Relaxed structures from a DFT study of these cases:
- N on O's site with added H near the interface of amorphous Al2O3 on bixbyite In2O3(001)
- N on O's site near the interface of amorphous Al2O3 on bixbyite In2O3(001)

They can include metastable forms and reference structures, such as a clean host or a free molecule. Learned potentials proposed many of the starting structures, and made any amorphous part.

A periodic cell (Al44HIn48NO137, charge +1, net moment 1 μB), relaxed in r2SCAN:
231
Lattice="10.1571 0 0 0 10.1571 0 0 0 26.5713" pbc="T T T"
O 6.499 4.055 0.108
O 1.967 4.529 0.273
O 3.884 9.489 0.335
In 2.683 7.786 0.947
In 7.879 2.711 1.108
In 0.087 4.976 1.076
In 7.605 7.77 1.137
In 0.216 9.847 1.057
In 5.295 0.585 1.239
In 2.709 2.797 1.233
In 5.35 5.447 1.252
O 9.317 1.255 2.082
O 1.204 6.451 2.129
O 6.311 9.109 2.128
O 4.209 4.042 2.222
O 4.01 6.803 2.329
O 1.723 9.181 2.402
O 3.667 1.346 2.538
O 8.744 4.145 2.473
O 6.798 6.349 2.517
O 9.078 8.673 2.46
O 6.51 1.753 2.615
O 1.374 3.643 2.678
In 7.828 0.131 3.312
In 2.661 5.253 3.302
In 0.483 7.77 3.638
In 9.981 2.678 3.67
In 5.523 7.766 3.659
In 4.921 2.682 3.753
In 2.669 0.158 3.979
In 7.793 5.228 4.049
O 1.351 1.702 4.823
O 6.447 3.679 4.82
O 9.111 6.813 4.791
O 4.008 8.728 4.75
O 6.797 9.195 4.847
O 8.748 1.269 4.861
O 3.658 4.14 4.898
O 1.733 6.357 4.869
O 6.323 6.44 5.228
O 1.255 9.11 5.201
O 4.106 1.335 5.271
O 9.209 4.03 5.25
In 0.158 0.493 6.209
In 2.688 2.701 6.208
In 7.783 2.691 6.215
In 5.224 4.896 6.223
In 0.162 5.583 6.2
In 2.677 7.775 6.197
In 7.76 7.778 6.194
In 5.234 9.962 6.194
O 6.346 1.352 7.178
O 1.264 4.041 7.194
O 4.102 6.435 7.175
O 9.19 9.116 7.171
O 6.799 4.113 7.548
O 8.736 6.355 7.541
O 3.651 9.198 7.539
O 1.723 1.275 7.575
O 9.116 1.721 7.637
O 1.342 6.813 7.633
O 6.42 8.744 7.619
O 4.026 3.654 7.663
In 7.761 0.157 8.391
In 2.679 5.231 8.399
In 0.503 2.692 8.747
In 5.572 2.68 8.749
In 4.871 7.781 8.726
In 9.957 7.778 8.734
In 2.694 0.158 9.089
In 7.777 5.232 9.065
O 6.417 6.806 9.825
O 4.028 1.713 9.918
O 9.116 3.651 9.862
O 3.628 6.367 9.921
O 1.334 8.752 9.875
O 8.732 9.206 9.936
O 6.796 1.253 9.953
O 1.721 4.117 9.976
O 1.261 1.352 10.348
O 6.371 4.035 10.283
O 9.2 6.428 10.316
O 4.109 9.133 10.325
In 5.222 5.55 11.209
In 7.746 7.776 11.244
In 5.207 0.517 11.325
In 2.687 2.663 11.32
In 7.775 2.698 11.267
In 0.144 4.869 11.271
In 2.673 7.8 11.262
In 0.136 9.985 11.289
O 4.139 3.99 12.175
O 1.219 6.417 12.334
O 6.315 9.109 12.28
O 9.202 1.371 12.361
O 8.759 4.108 12.625
O 6.806 6.322 12.561
O 4.012 6.797 12.592
O 6.43 1.795 12.667
O 1.365 3.632 12.748
O 9.091 8.77 12.654
O 1.689 9.176 12.662
O 3.641 1.275 12.823
In 7.721 0.138 13.405
In 2.717 5.255 13.354
In 5.544 7.621 13.776
In 0.427 7.747 13.798
In 4.863 2.716 13.895
In 9.989 2.737 13.883
In 7.868 5.285 14.124
In 2.647 0.026 14.267
O 3.842 4.347 14.816
O 8.894 7.002 14.816
N 4.192 8.862 14.96
O 6.94 9.009 15.025
O 1.069 1.422 15.095
O 6.655 3.577 15.067
O 8.693 1.125 15.184
O 5.799 1.224 15.236
O 2.14 6.379 15.24
O 9.268 4.113 15.344
O 6.178 6.181 15.257
H 3.668 8.131 15.433
O 1.099 8.927 15.461
Al 7.264 2.047 15.767
Al 5.503 9.787 15.843
O 3.19 1.507 15.893
Al 8.029 8.007 15.986
Al 10.146 0.156 16.114
Al 6.016 4.763 16.254
Al 3.026 4.98 16.277
O 1.526 3.967 16.382
Al 10.107 4.784 16.731
Al 1.591 7.296 16.705
Al 1.797 2.229 16.754
O 9.121 9.066 16.936
O 4.609 4.131 17.124
O 0.019 6.514 17.178
O 7.464 4.86 17.394
O 7.081 7.581 17.396
O 0.617 1.099 17.54
O 7.287 2.057 17.53
O 2.793 6.139 17.649
O 5.639 9.834 17.561
O 1.414 8.5 18.053
O 9.737 3.926 18.323
O 2.424 2.827 18.428
Al 7.974 3.436 18.441
Al 7.596 6.287 18.44
Al 9.816 8.17 18.412
Al 4.161 3.229 18.564
Al 5.858 8.271 18.64
Al 6.486 0.815 18.706
O 4.127 7.995 18.972
Al 0.74 0.722 19.292
O 4.97 1.797 19.33
Al 1.073 3.621 19.372
Al 3.31 6.217 19.416
O 6.208 6.598 19.422
Al 2.59 8.726 19.36
O 8.899 6.958 19.48
O 6.774 9.429 19.65
O 9.704 9.57 19.622
O 2.444 0.286 19.748
O 6.898 3.932 19.718
O 4.26 4.575 19.673
O 7.7 1.483 19.996
O 0.303 2.214 20.182
O 1.85 4.925 20.238
O 2.098 7.351 20.325
Al 5.933 5.34 20.628
Al 8.206 9.864 20.686
Al 3.936 1.025 20.768
Al 6.505 2.591 20.925
O 4.291 6.28 21.225
Al 8.57 6.802 21.291
Al 3.708 4.251 21.445
O 3.104 2.495 21.499
Al 9.292 2.297 21.598
O 5.547 1.248 21.717
O 7.311 5.69 21.746
Al 1.658 6.187 21.664
O 5.456 3.957 21.799
O 7.898 8.392 21.813
O 3.737 9.518 21.761
O 9.159 0.566 22.021
O 10.052 6.133 22.026
O 7.777 2.975 22.097
Al 3.991 7.74 22.203
O 0.166 3.417 22.52
O 2.5 4.694 22.684
Al 1.843 2.874 22.826
O 1.489 0.991 22.927
O 2.405 7.372 22.875
Al 6.948 4.251 23.101
Al 2.932 0.016 23.195
Al 0.006 0.093 23.402
Al 9.961 4.973 23.428
Al 6.944 8.311 23.359
Al 5.735 1.205 23.472
O 5.22 7.764 23.494
O 0.111 8.588 23.949
O 6.907 10.044 23.977
O 4.109 0.947 24.105
O 6.174 2.749 24.155
O 8.434 4.679 24.182
O 6.127 5.413 24.167
O 7.954 7.384 24.439
O 1.68 3.164 24.604
O 0.867 5.887 24.572
Al 1.761 7.729 24.553
O 2.497 9.379 24.653
O 9.501 1.079 24.777
Al 4.837 6.381 24.894
Al 2.34 4.89 25.166
O 4.12 4.606 25.304
Al 7.488 5.803 25.278
Al 7.933 0.376 25.373
Al 9.451 7.79 25.395
O 3.142 6.832 25.454
Al 0.482 2.27 25.575
Al 5.281 3.29 25.573
Al 3.239 0.496 25.745
O 6.027 6.755 26.29
O 0.884 8.092 26.318
O 8.615 9.169 26.303
O 4.232 2.026 26.424
O 1.604 1.188 26.526
O 6.947 1.2 26.509
O 8.799 6.357 26.545
O 9.6 3.246 26.552

A periodic cell (Al44HIn48NO137, charge +2), relaxed in r2SCAN:
231
Lattice="10.1571 0 0 0 10.1571 0 0 0 26.5713" pbc="T T T"
O 6.67 4.127 0.043
O 2.155 4.526 0.151
O 3.91 9.371 0.302
In 0.172 4.953 1.018
In 2.646 7.74 0.954
In 7.943 2.712 1.147
In 0.212 9.797 1.064
In 2.759 2.74 1.197
In 5.304 5.414 1.19
In 7.623 7.723 1.18
In 5.286 0.513 1.268
O 9.327 1.236 2.058
O 1.219 6.41 2.096
O 6.33 9.08 2.133
O 4.252 3.975 2.191
O 3.998 6.758 2.304
O 1.728 9.136 2.397
O 3.683 1.294 2.535
O 8.809 4.156 2.458
O 6.767 6.294 2.494
O 9.094 8.647 2.464
O 6.532 1.729 2.585
O 1.397 3.63 2.567
In 7.845 0.117 3.333
In 2.691 5.216 3.303
In 10.018 2.682 3.666
In 0.499 7.741 3.652
In 5.527 7.729 3.667
In 4.948 2.651 3.761
In 2.679 0.135 3.991
In 7.808 5.215 4.04
O 4.017 8.706 4.736
O 8.777 1.273 4.843
O 1.378 1.711 4.798
O 6.47 3.664 4.806
O 1.746 6.343 4.843
O 9.118 6.802 4.781
O 6.804 9.178 4.839
O 3.678 4.119 4.874
O 9.236 4.025 5.231
O 6.343 6.425 5.218
O 1.266 9.107 5.194
O 4.117 1.319 5.264
In 0.175 0.496 6.215
In 2.708 2.696 6.22
In 7.804 2.693 6.22
In 5.243 4.891 6.227
In 0.171 5.579 6.213
In 2.691 7.769 6.204
In 7.773 7.773 6.204
In 5.249 9.955 6.203
O 6.363 1.355 7.164
O 1.286 4.043 7.189
O 4.118 6.434 7.167
O 9.202 9.119 7.164
O 6.822 4.12 7.539
O 8.752 6.358 7.538
O 3.659 9.202 7.532
O 1.735 1.277 7.564
O 9.137 1.728 7.628
O 4.046 3.659 7.649
O 1.352 6.818 7.622
O 6.432 8.744 7.615
In 7.774 0.164 8.397
In 2.697 5.24 8.411
In 4.879 7.792 8.738
In 9.975 7.792 8.746
In 0.514 2.705 8.756
In 5.59 2.689 8.753
In 2.705 0.171 9.095
In 7.787 5.248 9.074
O 6.432 6.825 9.828
O 6.809 1.273 9.94
O 4.034 1.738 9.912
O 9.13 3.673 9.864
O 3.637 6.392 9.924
O 1.348 8.77 9.883
O 8.752 9.223 9.934
O 1.73 4.135 9.976
O 1.272 1.372 10.342
O 6.378 4.056 10.277
O 9.213 6.447 10.315
O 4.12 9.156 10.32
In 5.236 5.572 11.221
In 5.21 0.545 11.328
In 2.697 2.686 11.331
In 7.789 2.724 11.269
In 0.161 4.897 11.284
In 2.687 7.84 11.287
In 7.759 7.8 11.252
In 0.149 10.014 11.308
O 4.142 4.022 12.187
O 1.233 6.454 12.34
O 6.323 9.138 12.269
O 9.202 1.401 12.359
O 6.427 1.832 12.64
O 8.778 4.137 12.637
O 6.821 6.347 12.569
O 4.026 6.822 12.594
O 9.092 8.802 12.662
O 1.706 9.232 12.688
O 3.645 1.317 12.826
O 1.382 3.666 12.762
In 7.708 0.177 13.411
In 2.73 5.287 13.371
In 5.553 7.659 13.775
In 0.439 7.792 13.8
In 4.868 2.747 13.9
In 9.996 2.761 13.893
In 7.899 5.319 14.141
In 2.639 0.136 14.334
O 3.927 4.44 14.838
O 8.908 7.04 14.832
N 4.174 8.898 14.933
O 6.67 3.619 15.05
O 6.896 9.044 15.019
O 1.018 1.437 15.089
O 8.675 1.138 15.187
O 5.853 1.264 15.175
O 2.121 6.385 15.247
O 6.216 6.241 15.273
O 9.291 4.133 15.381
H 3.645 8.168 15.402
O 1.101 8.939 15.481
Al 7.285 2.096 15.764
Al 5.444 9.875 15.821
O 3.298 1.471 16.002
Al 7.987 8.039 15.965
Al 10.129 0.187 16.11
Al 5.978 4.787 16.212
Al 3.048 5.023 16.291
O 1.578 3.977 16.407
Al 1.859 2.204 16.725
Al 1.593 7.356 16.682
Al 0 4.794 16.762
O 9.093 9.085 16.923
O 4.611 4.168 17.157
O 0.058 6.531 17.224
O 7.439 4.877 17.375
O 7.06 7.623 17.399
O 0.61 1.129 17.538
O 7.296 2.103 17.532
O 5.656 9.903 17.533
O 2.899 6.236 17.634
O 1.373 8.56 18.027
Al 7.977 3.489 18.435
O 9.752 3.975 18.382
Al 7.498 6.289 18.417
Al 9.777 8.163 18.376
O 2.394 2.856 18.489
Al 4.127 3.253 18.57
Al 5.864 8.362 18.582
Al 6.491 0.862 18.687
O 4.143 8.153 18.971
Al 0.704 0.733 19.277
Al 3.608 6.386 19.336
O 6.041 6.567 19.335
Al 2.547 8.767 19.303
O 4.973 1.843 19.354
Al 1.065 3.605 19.464
O 8.789 6.96 19.474
O 6.768 9.456 19.635
O 9.683 9.559 19.629
O 6.885 3.975 19.719
O 4.176 4.606 19.697
O 2.408 0.298 19.759
O 7.68 1.5 19.996
O 0.26 2.196 20.222
O 2.112 7.282 20.156
O 1.788 4.747 20.62
Al 5.859 5.32 20.616
Al 8.185 9.896 20.67
Al 3.904 1.025 20.751
Al 6.468 2.59 20.894
O 4.306 6.337 21.209
Al 8.451 6.818 21.268
O 3.058 2.443 21.518
Al 3.59 4.238 21.483
Al 1.484 6.315 21.483
Al 9.278 2.309 21.642
O 5.526 1.224 21.709
O 5.397 3.94 21.778
O 7.173 5.745 21.788
O 7.855 8.417 21.811
O 3.695 9.49 21.756
O 9.934 6.145 21.992
O 9.1 0.575 22.051
O 7.751 3.018 22.07
Al 3.94 7.738 22.195
O 0.175 3.395 22.619
O 2.304 7.31 22.765
O 1.442 0.927 22.948
Al 1.868 2.797 22.908
Al 6.828 4.224 23.075
O 2.778 4.479 23.06
Al 2.894 10.138 23.184
Al 10.108 0.054 23.404
Al 9.859 4.965 23.408
Al 6.947 8.33 23.355
Al 5.694 1.174 23.45
O 5.2 7.813 23.491
O 0.041 8.538 23.943
O 6.88 10.038 24.001
O 4.082 0.884 24.113
O 6.144 2.723 24.127
O 8.299 4.691 24.148
O 5.906 5.344 24.238
O 0.84 5.798 24.516
O 7.855 7.318 24.456
Al 1.696 7.627 24.498
O 2.499 9.261 24.612
O 1.732 2.991 24.683
O 9.48 1.032 24.808
Al 2.445 4.779 24.919
Al 4.876 6.648 24.888
O 3.148 6.706 25.282
Al 7.897 0.382 25.393
Al 7.413 5.693 25.383
Al 9.376 7.756 25.393
Al 0.503 2.165 25.598
O 4.24 4.46 25.586
Al 3.236 0.385 25.732
Al 5.456 3.089 25.696
O 6.011 6.796 26.303
O 0.865 8.008 26.282
O 8.564 9.155 26.315
O 6.894 1.331 26.442
O 1.615 1.072 26.55
O 4.269 1.903 26.451
O 9.68 3.238 26.543
O 8.786 6.321 26.543

A periodic cell (Al44HIn48NO137), relaxed in r2SCAN:
231
Lattice="10.1571 0 0 0 10.1571 0 0 0 26.5713" pbc="T T T"
O 6.485 4.036 0.121
O 1.963 4.516 0.264
O 3.882 9.486 0.34
In 2.682 7.78 0.946
In 7.875 2.702 1.113
In 0.087 4.966 1.079
In 7.603 7.765 1.135
In 0.213 9.842 1.059
In 5.292 0.583 1.243
In 2.706 2.792 1.234
In 5.35 5.442 1.257
O 9.314 1.25 2.087
O 1.2 6.447 2.131
O 6.309 9.105 2.127
O 4.2 4.042 2.224
O 4.008 6.801 2.331
O 1.72 9.178 2.403
O 3.66 1.344 2.541
O 8.736 4.144 2.474
O 6.795 6.35 2.518
O 9.075 8.669 2.459
O 6.502 1.749 2.619
O 1.365 3.643 2.674
In 7.824 0.129 3.32
In 2.654 5.253 3.312
In 0.478 7.769 3.645
In 9.972 2.682 3.679
In 5.517 7.77 3.666
In 4.912 2.684 3.762
In 2.658 0.162 3.989
In 7.787 5.233 4.056
O 1.343 1.709 4.827
O 6.438 3.687 4.819
O 9.1 6.821 4.796
O 3.997 8.732 4.751
O 6.786 9.199 4.85
O 8.738 1.277 4.863
O 3.648 4.143 4.899
O 1.723 6.364 4.873
O 6.314 6.446 5.229
O 1.242 9.118 5.202
O 4.091 1.341 5.275
O 9.201 4.039 5.253
In 0.147 0.502 6.224
In 2.673 2.711 6.224
In 7.771 2.703 6.226
In 5.212 4.907 6.235
In 0.147 5.596 6.218
In 2.664 7.786 6.212
In 7.748 7.786 6.21
In 5.22 9.969 6.207
O 6.333 1.363 7.172
O 1.251 4.053 7.199
O 4.09 6.449 7.18
O 9.176 9.126 7.178
O 6.789 4.129 7.547
O 3.632 9.213 7.543
O 1.704 1.288 7.581
O 9.104 1.733 7.64
O 8.721 6.366 7.55
O 1.324 6.83 7.639
O 6.403 8.754 7.623
O 4.013 3.671 7.661
In 7.745 0.17 8.409
In 2.664 5.248 8.42
In 0.48 2.707 8.77
In 5.555 2.692 8.758
In 4.853 7.799 8.752
In 9.942 7.793 8.763
In 2.672 0.175 9.108
In 7.755 5.251 9.087
O 6.401 6.826 9.84
O 6.772 1.274 9.944
O 4 1.736 9.903
O 9.087 3.667 9.872
O 3.607 6.394 9.929
O 1.317 8.774 9.891
O 8.717 9.22 9.946
O 1.694 4.134 9.976
O 6.341 4.057 10.276
O 9.18 6.445 10.329
O 4.093 9.16 10.326
O 1.236 1.372 10.359
In 5.197 5.555 11.239
In 5.178 0.555 11.349
In 2.677 2.684 11.339
In 7.73 2.719 11.293
In 0.126 4.884 11.293
In 2.663 7.841 11.294
In 7.726 7.802 11.276
In 0.114 10.01 11.331
O 4.094 4.014 12.188
O 1.211 6.441 12.329
O 6.285 9.13 12.286
O 9.143 1.385 12.358
O 8.746 4.118 12.631
O 6.792 6.329 12.569
O 4.004 6.826 12.598
O 6.363 1.841 12.656
O 9.06 8.8 12.681
O 1.682 9.215 12.69
O 3.614 1.283 12.794
O 1.341 3.654 12.757
In 2.71 5.272 13.358
In 7.64 0.182 13.451
In 5.535 7.631 13.799
In 0.426 7.779 13.798
In 9.978 2.71 13.887
In 4.74 2.632 14.085
In 7.863 5.281 14.132
In 2.655 0.112 14.339
O 3.916 4.462 14.821
O 8.916 6.986 14.812
O 1.009 1.38 15.03
N 4.18 8.874 14.971
O 6.919 8.957 15.03
O 5.96 1.146 15.139
O 6.631 3.571 15.097
O 8.681 1.109 15.199
O 2.115 6.37 15.235
O 6.227 6.211 15.277
O 9.248 4.084 15.357
H 3.64 8.153 15.44
O 1.112 8.897 15.49
O 3.43 1.622 15.808
Al 7.303 2.064 15.774
Al 5.49 9.802 15.851
Al 8.03 7.986 15.976
Al 10.146 0.17 16.075
Al 6.005 4.782 16.244
O 1.56 3.937 16.334
Al 3.031 4.993 16.275
Al 1.936 2.163 16.582
Al 10.146 4.762 16.701
Al 1.571 7.314 16.679
O 9.127 9.065 16.919
O 4.617 4.177 17.138
O 0.018 6.498 17.171
O 7.456 4.869 17.398
O 7.105 7.589 17.416
O 0.722 1.073 17.477
O 7.302 2.061 17.544
O 2.78 6.143 17.644
O 5.657 9.839 17.569
O 1.419 8.483 18.067
O 9.754 3.923 18.301
O 2.454 2.807 18.388
Al 7.989 3.46 18.418
Al 7.618 6.287 18.441
Al 9.817 8.176 18.393
Al 4.174 3.207 18.528
Al 5.879 8.27 18.64
Al 6.513 0.812 18.704
O 4.149 7.973 18.969
Al 0.79 0.715 19.226
O 5.01 1.804 19.346
Al 1.106 3.592 19.311
Al 3.314 6.187 19.397
O 6.239 6.597 19.442
Al 2.61 8.703 19.35
O 8.919 6.96 19.484
O 9.724 9.583 19.598
O 2.482 0.265 19.739
O 6.936 3.925 19.729
O 4.279 4.551 19.665
O 6.792 9.427 19.655
O 7.732 1.469 20.019
O 0.331 2.193 20.142
O 1.864 4.902 20.212
O 2.131 7.334 20.332
Al 5.947 5.322 20.622
Al 8.235 9.853 20.674
Al 3.951 1.011 20.755
Al 6.509 2.575 20.917
O 4.305 6.25 21.229
Al 8.579 6.787 21.283
Al 3.717 4.232 21.427
Al 9.284 2.276 21.537
O 3.115 2.474 21.499
Al 1.668 6.16 21.647
O 5.554 1.23 21.72
O 5.466 3.939 21.798
O 7.321 5.677 21.758
O 7.915 8.379 21.811
O 3.752 9.499 21.767
O 9.179 0.552 22.014
O 10.063 6.116 22.018
O 7.78 2.951 22.102
Al 3.994 7.717 22.189
O 0.161 3.392 22.486
O 2.497 4.673 22.664
Al 1.837 2.857 22.802
O 1.502 0.978 22.934
O 2.413 7.346 22.875
Al 6.959 4.235 23.093
Al 2.947 0.003 23.193
Al 6.951 8.297 23.347
Al 0.014 0.088 23.396
Al 9.972 4.946 23.41
Al 5.744 1.194 23.469
O 5.228 7.742 23.487
O 0.12 8.582 23.949
O 6.911 10.028 23.977
O 4.12 0.934 24.111
O 6.183 2.733 24.163
O 8.448 4.667 24.18
O 6.137 5.39 24.175
O 7.959 7.377 24.437
Al 1.769 7.715 24.544
O 1.661 3.162 24.585
O 0.869 5.876 24.564
O 2.509 9.363 24.651
O 9.502 1.067 24.777
Al 4.841 6.367 24.885
Al 2.334 4.876 25.155
O 4.113 4.592 25.283
Al 7.501 5.796 25.268
Al 7.935 0.365 25.371
Al 9.458 7.782 25.391
O 3.148 6.823 25.458
Al 0.478 2.264 25.569
Al 5.279 3.283 25.567
Al 3.241 0.487 25.742
O 6.029 6.743 26.287
O 0.887 8.084 26.318
O 8.619 9.158 26.301
O 4.23 2.021 26.425
O 1.604 1.183 26.52
O 6.952 1.182 26.515
O 8.802 6.348 26.544
O 9.597 3.234 26.555

A periodic cell (Al44HIn48NO137, charge +4, net moment 2 μB), relaxed in r2SCAN:
231
Lattice="10.1571 0 0 0 10.1571 0 0 0 26.5713" pbc="T T T"
O 6.718 4.145 0.047
O 2.136 4.56 0.163
O 3.898 9.354 0.309
In 0.192 4.957 1.002
In 2.628 7.749 0.992
In 0.212 9.819 1.073
In 7.959 2.73 1.163
In 2.76 2.781 1.174
In 5.302 5.415 1.159
In 7.625 7.729 1.173
In 5.255 0.506 1.289
O 9.318 1.244 2.075
O 1.211 6.425 2.118
O 6.328 9.087 2.131
O 4.261 3.988 2.189
O 3.997 6.76 2.305
O 1.713 9.151 2.415
O 3.661 1.311 2.539
O 8.82 4.169 2.473
O 6.757 6.302 2.488
O 9.086 8.657 2.462
O 6.522 1.731 2.571
O 1.407 3.628 2.588
In 7.835 0.122 3.325
In 2.679 5.224 3.295
In 0.479 7.745 3.65
In 5.51 7.73 3.649
In 4.934 2.658 3.745
In 10.014 2.698 3.665
In 2.66 0.149 3.989
In 7.792 5.22 4.025
O 4.004 8.712 4.745
O 1.353 1.71 4.819
O 6.449 3.668 4.807
O 9.099 6.809 4.79
O 6.788 9.187 4.842
O 8.756 1.275 4.85
O 3.661 4.127 4.878
O 1.73 6.341 4.862
O 9.21 4.029 5.246
O 6.32 6.431 5.219
O 1.246 9.108 5.205
O 4.1 1.331 5.271
In 0.145 0.493 6.199
In 2.685 2.704 6.201
In 7.778 2.693 6.199
In 5.216 4.897 6.204
In 0.149 5.585 6.197
In 2.665 7.774 6.189
In 7.748 7.777 6.185
In 5.227 9.957 6.182
O 6.331 1.355 7.181
O 1.258 4.051 7.193
O 4.092 6.436 7.181
O 9.178 9.121 7.181
O 6.78 4.114 7.545
O 8.725 6.365 7.544
O 1.704 1.285 7.579
O 9.098 1.723 7.634
O 1.332 6.83 7.647
O 6.406 8.746 7.62
O 3.629 9.208 7.55
O 4.007 3.664 7.66
In 7.744 0.163 8.372
In 2.669 5.247 8.386
In 0.48 2.702 8.717
In 5.553 2.691 8.725
In 4.842 7.8 8.707
In 9.939 7.79 8.731
In 7.74 5.248 9.042
In 2.665 0.18 9.086
O 9.092 3.665 9.847
O 6.376 6.829 9.834
O 4.004 1.754 9.944
O 3.602 6.393 9.947
O 1.297 8.782 9.93
O 6.776 1.259 9.962
O 1.697 4.134 9.967
O 8.697 9.229 9.953
O 6.329 4.051 10.294
O 9.146 6.447 10.317
O 4.065 9.162 10.347
O 1.234 1.378 10.374
In 7.754 2.72 11.23
In 0.117 4.884 11.217
In 5.182 5.589 11.186
In 7.7 7.789 11.216
In 5.187 0.54 11.285
In 2.645 2.728 11.296
In 2.649 7.829 11.264
In 0.091 10.012 11.286
O 4.066 4.102 12.21
O 1.215 6.425 12.207
O 6.238 9.123 12.314
O 9.17 1.39 12.383
O 8.747 4.123 12.61
O 6.759 6.312 12.574
O 6.4 1.827 12.669
O 3.957 6.895 12.689
O 9.021 8.777 12.664
O 3.611 1.381 12.85
O 1.366 3.66 12.809
O 1.575 9.204 12.825
In 7.678 0.171 13.35
In 2.631 5.346 13.435
In 0.341 7.647 13.697
In 4.878 2.877 13.762
In 5.549 7.602 13.779
In 9.952 2.777 13.865
In 7.853 5.275 14.105
In 2.546 0.266 14.236
O 8.842 6.984 14.782
O 3.858 4.503 14.89
O 6.561 3.679 15.03
O 1.7 6.655 14.998
O 6.824 9.027 14.996
O 0.854 1.267 15.148
O 8.426 1.237 15.178
N 3.913 8.998 15.189
O 5.58 1.329 15.297
O 9.239 4.112 15.372
O 6.205 6.305 15.352
Al 7.059 2.155 15.78
Al 5.479 9.84 15.837
Al 7.982 8.009 15.897
O 3.135 1.522 16.116
O 3.576 8.108 16.117
Al 9.729 0.543 16.21
H 4.078 1.698 16.238
O 1.511 3.934 16.311
Al 5.997 4.838 16.284
Al 3.145 4.639 16.477
O 9.292 9.056 16.607
Al 10.11 4.809 16.739
Al 1.859 7.186 16.695
Al 1.693 2.219 16.832
O 4.69 3.947 17.175
O 0.151 6.519 17.22
O 7.468 4.878 17.383
O 7.257 7.697 17.449
O 7.247 2.09 17.524
O 5.671 9.851 17.531
O 0.403 1.257 17.623
O 2.914 5.999 17.594
O 1.468 8.571 17.791
Al 9.884 8.1 18.257
O 9.748 3.981 18.369
Al 7.607 6.297 18.431
O 2.371 2.943 18.452
Al 7.975 3.443 18.463
Al 5.883 8.304 18.602
Al 6.451 0.834 18.724
Al 4.14 3.195 18.683
O 4.134 8.062 18.915
Al 2.56 8.784 19.177
O 4.905 1.732 19.318
O 6.12 6.558 19.292
Al 0.648 0.753 19.351
Al 3.527 6.339 19.383
Al 1.047 3.663 19.507
O 8.901 6.938 19.465
O 9.666 9.53 19.493
O 2.365 0.295 19.684
O 6.853 3.94 19.701
O 4.207 4.603 19.698
O 6.734 9.44 19.659
O 7.673 1.495 19.95
O 2.022 7.319 20.03
O 0.263 2.243 20.247
O 1.836 4.828 20.579
Al 5.891 5.334 20.603
Al 8.198 9.877 20.646
Al 3.919 1.007 20.782
Al 6.532 2.603 20.941
O 4.3 6.375 21.155
Al 8.493 6.821 21.261
Al 1.474 6.388 21.447
O 3.07 2.46 21.468
Al 3.638 4.24 21.524
O 5.553 1.25 21.697
Al 9.35 2.33 21.722
O 7.204 5.76 21.745
O 3.701 9.519 21.719
O 5.436 3.962 21.779
O 7.903 8.425 21.784
O 9.167 0.566 21.985
O 9.961 6.152 21.988
O 7.812 3.041 22.073
Al 3.976 7.766 22.184
O 0.246 3.43 22.631
O 2.324 7.351 22.702
O 1.469 0.938 22.93
Al 1.926 2.805 22.949
Al 6.856 4.248 23.106
O 2.839 4.455 23.079
Al 2.908 10.133 23.185
Al 6.998 8.353 23.342
Al 10.135 0.051 23.397
Al 5.709 1.182 23.449
Al 9.904 4.992 23.427
O 5.246 7.848 23.445
O 0.07 8.545 23.931
O 6.915 10.06 23.973
O 4.093 0.895 24.093
O 6.186 2.726 24.106
O 8.337 4.713 24.141
O 5.932 5.362 24.246
O 7.884 7.341 24.448
O 0.894 5.822 24.496
Al 1.729 7.604 24.49
O 2.541 9.238 24.598
O 1.764 2.991 24.709
O 9.487 1.063 24.758
Al 4.941 6.696 24.857
Al 2.503 4.791 24.961
O 3.211 6.657 25.201
Al 7.909 0.426 25.38
Al 7.437 5.7 25.386
Al 9.399 7.784 25.397
Al 0.508 2.176 25.602
O 4.312 4.365 25.6
Al 3.234 0.378 25.741
Al 5.569 2.994 25.736
O 6.034 6.823 26.3
O 0.898 8.007 26.269
O 8.583 9.201 26.308
O 6.865 1.403 26.386
O 1.606 1.056 26.537
O 4.271 1.873 26.457
O 9.672 3.225 26.548
O 8.807 6.346 26.537
